Relaxed structures from a DFT study of an uncharged 180° domain wall in a CuInP2S6-type monolayer of CuInP2Se6; started between two rows of mobile ions

They can include metastable forms, forms that only their symmetry keeps from distorting, and reference structures, such as a clean host or a free molecule. Many lattices were held, and may come from another functional.

A free-standing sheet (4 Cu, 4 In, 8 P and 24 Se atoms), relaxed in r2SCAN+rVV10:
40
Lattice="5.5561 -3.2078 0 22.2242 12.8312 0 0 0 18" pbc="T T F"
Se 18.403 8.477 7.019
Se 25.878 8.748 7.023
Se 5.725 -1.061 7.093
Se 22.359 8.532 7.056
Se 14.835 8.558 7.106
Se 23.964 11.667 7.051
Se 9.256 -0.931 7.325
Se 7.407 2.179 7.441
Se 16.577 5.24 7.378
Se 11.023 2.096 7.453
Se 9.382 5.199 7.475
Se 13.038 5.452 7.484
Cu 20.358 9.663 7.482
Cu 3.7 -0.029 7.628
P 5.553 -3.181 7.728
P 22.176 6.411 7.72
P 5.598 3.212 8.03
P 11.133 6.373 8.022
In 18.565 6.377 8.864
In 12.994 3.182 8.965
In 24.039 9.636 9.035
In 7.352 0.019 9.136
P 22.207 6.454 9.97
P 27.732 9.62 9.977
P 5.576 3.164 10.28
P 11.137 6.426 10.272
Cu 14.793 6.398 10.372
Se 3.759 -2.022 10.516
Cu 9.301 3.215 10.518
Se 18.528 10.595 10.547
Se 22.035 10.725 10.525
Se 1.805 0.937 10.622
Se 20.408 7.504 10.559
Se 16.79 7.551 10.675
Se 5.55 1.088 10.894
Se 12.877 1.175 10.944
Se 14.79 4.132 10.949
Se 18.443 4.427 10.907
Se 9.251 0.929 10.981
Se 11.305 4.331 10.977

A free-standing sheet (4 Cu, 4 In, 8 P and 24 Se atoms), relaxed in r2SCAN+rVV10:
40
Lattice="5.5561 -3.2078 0 22.2242 12.8312 0 0 0 18" pbc="T T F"
Se 5.428 -1.111 7.249
Se 1.88 -0.938 7.249
Se 3.804 2.049 7.249
Se 10.984 2.097 7.249
Se 7.436 2.27 7.249
Se 9.36 5.257 7.249
Se 16.54 5.305 7.249
Se 12.992 5.478 7.249
Se 14.916 8.464 7.249
Se 22.097 8.512 7.249
Se 18.548 8.686 7.249
Se 20.472 11.672 7.249
P 0 0 7.826
P 5.556 3.208 7.826
P 11.112 6.416 7.826
P 16.668 9.623 7.826
In 7.408 0 8.733
In 12.964 3.208 8.733
In 18.52 6.416 8.733
In 24.076 9.623 8.733
P 0 0 10.075
P 5.556 3.208 10.075
P 11.112 6.416 10.075
P 16.668 9.623 10.075
Cu 3.704 0 10.304
Cu 9.26 3.208 10.304
Cu 14.816 6.416 10.304
Cu 20.372 9.623 10.304
Se 7.3 -2.016 10.751
Se 9.208 0.914 10.751
Se 5.716 1.102 10.751
Se 12.856 1.192 10.751
Se 14.764 4.122 10.751
Se 11.272 4.31 10.751
Se 18.412 4.399 10.751
Se 20.32 7.33 10.751
Se 16.828 7.518 10.751
Se 23.968 7.607 10.751
Se 25.876 10.538 10.751
Se 22.384 10.725 10.751

A free-standing sheet (4 Cu, 4 In, 8 P and 24 Se atoms), relaxed in PBEsol:
40
Lattice="5.5135 -3.1832 0 22.054 12.7329 0 0 0 18" pbc="T T F"
Se 20.111 5.441 6.835
Se 18.212 8.426 6.794
Se 22.178 8.574 6.867
Se 25.667 8.767 6.948
Se 5.772 -0.988 7.124
Se 23.858 11.617 7.089
Se 16.494 5.076 7.21
Cu 20.144 9.643 7.245
P 21.945 6.429 7.469
Se 9.455 4.963 7.566
P 5.547 -3.112 7.683
Se 3.764 2.014 7.667
Se 10.899 2.012 7.668
Se 7.493 2.172 7.67
Se 13.208 5.431 7.709
P 11.145 6.259 8.071
Cu 3.792 -0.306 8.262
P 5.614 3.099 8.28
In 18.353 6.387 8.718
In 12.983 3.039 9.036
In 23.707 9.58 8.964
In 7.382 -0.011 9.282
Cu 14.379 6.314 9.737
P 21.93 6.412 9.72
P 27.416 9.598 9.929
Se 3.613 -1.762 10.291
P 16.585 3.248 10.317
Se 16.402 7.45 10.333
Se 20.188 7.576 10.33
Se 18.347 10.445 10.332
Se 21.625 10.669 10.434
P 5.622 3.12 10.531
Se 1.663 0.906 10.79
Cu 9.307 3.167 10.755
Se 14.672 4.188 10.911
Se 18.312 4.505 10.876
Se 12.877 1.211 11.133
Se 11.299 4.329 11.052
Se 9.218 0.886 11.206
Se 5.684 1.038 11.165

A free-standing sheet (4 Cu, 4 In, 8 P and 24 Se atoms), relaxed in PBEsol:
40
Lattice="5.5135 -3.1832 0 22.054 12.7329 0 0 0 18" pbc="T T F"
Se 5.319 -1.073 7.26
Se 1.925 -0.886 7.26
Se 3.784 1.96 7.26
Se 10.832 2.11 7.26
Se 7.438 2.297 7.26
Se 9.297 5.143 7.26
Se 16.346 5.293 7.26
Se 12.952 5.48 7.26
Se 14.811 8.326 7.26
Se 21.859 8.476 7.26
Se 18.465 8.664 7.26
Se 20.324 11.509 7.26
P 0 0 7.819
P 5.513 3.183 7.819
P 11.027 6.366 7.819
P 16.54 9.55 7.819
In 7.351 0 8.696
In 12.865 3.183 8.696
In 18.378 6.366 8.696
In 23.892 9.55 8.696
P 0 0 10.07
P 5.513 3.183 10.07
P 11.027 6.366 10.07
P 16.54 9.55 10.07
Cu 3.676 0 10.298
Cu 9.189 3.183 10.298
Cu 14.703 6.366 10.298
Cu 20.216 9.55 10.298
Se 7.256 -1.967 10.74
Se 9.102 0.901 10.74
Se 5.696 1.066 10.74
Se 12.77 1.216 10.74
Se 14.616 4.084 10.74
Se 11.209 4.249 10.74
Se 18.283 4.4 10.74
Se 20.129 7.267 10.74
Se 16.723 7.432 10.74
Se 23.797 7.583 10.74
Se 25.643 10.451 10.74
Se 22.236 10.615 10.74

A free-standing sheet (4 Cu, 4 In, 8 P and 24 Se atoms), relaxed in LDA:
40
Lattice="5.4587 -3.1516 0 21.8347 12.6063 0 0 0 18" pbc="T T F"
Se 18.04 8.326 6.822
Se 19.901 5.349 6.884
Se 21.962 8.486 6.886
Se 25.4 8.675 6.955
Se 5.726 -0.966 7.115
Se 23.628 11.48 7.076
Se 16.305 5.044 7.245
Cu 19.947 9.543 7.247
P 21.724 6.354 7.495
Se 3.721 1.993 7.644
Se 9.358 4.887 7.605
P 5.499 -3.083 7.672
Se 10.764 2.017 7.683
Se 7.449 2.17 7.676
Se 13.108 5.403 7.749
P 11.033 6.201 8.094
Cu 3.751 -0.299 8.219
P 5.561 3.073 8.266
In 18.168 6.327 8.742
In 12.847 3.015 9.031
In 23.481 9.482 8.969
In 7.313 -0.013 9.258
P 21.715 6.352 9.734
Cu 14.241 6.25 9.78
P 27.148 9.504 9.906
Se 3.584 -1.705 10.251
P 16.415 3.221 10.328
Se 19.99 7.536 10.324
Se 18.199 10.331 10.317
Se 16.242 7.371 10.356
Se 21.388 10.548 10.395
P 5.557 3.081 10.505
Se 1.675 0.885 10.755
Cu 9.209 3.137 10.752
Se 14.504 4.141 10.924
Se 18.135 4.475 10.885
Se 11.189 4.273 11.046
Se 5.599 1 11.116
Se 12.744 1.202 11.114
Se 9.108 0.876 11.178

A free-standing sheet (4 Cu, 4 In, 8 P and 24 Se atoms), relaxed in LDA:
40
Lattice="5.4587 -3.1516 0 21.8347 12.6063 0 0 0 18" pbc="T T F"
Se 5.237 -1.046 7.278
Se 1.934 -0.861 7.278
Se 3.746 1.907 7.278
Se 10.696 2.105 7.278
Se 7.393 2.291 7.278
Se 9.205 5.059 7.278
Se 16.154 5.257 7.278
Se 12.851 5.442 7.278
Se 14.664 8.21 7.278
Se 21.613 8.408 7.278
Se 18.31 8.594 7.278
Se 20.122 11.362 7.278
P 0 0 7.821
P 5.459 3.152 7.821
P 10.917 6.303 7.821
P 16.376 9.455 7.821
In 7.278 0 8.683
In 12.737 3.152 8.683
In 18.196 6.303 8.683
In 23.654 9.455 8.683
P 0 0 10.06
P 5.459 3.152 10.06
P 10.917 6.303 10.06
P 16.376 9.455 10.06
Cu 3.639 0 10.302
Cu 9.098 3.152 10.302
Cu 14.556 6.303 10.302
Cu 20.015 9.455 10.302
Se 7.191 -1.935 10.722
Se 8.997 0.892 10.722
Se 5.646 1.043 10.722
Se 12.65 1.217 10.722
Se 14.456 4.043 10.722
Se 11.105 4.194 10.722
Se 18.108 4.369 10.722
Se 19.915 7.195 10.722
Se 16.564 7.346 10.722
Se 23.567 7.52 10.722
Se 25.373 10.347 10.722
Se 22.022 10.497 10.722
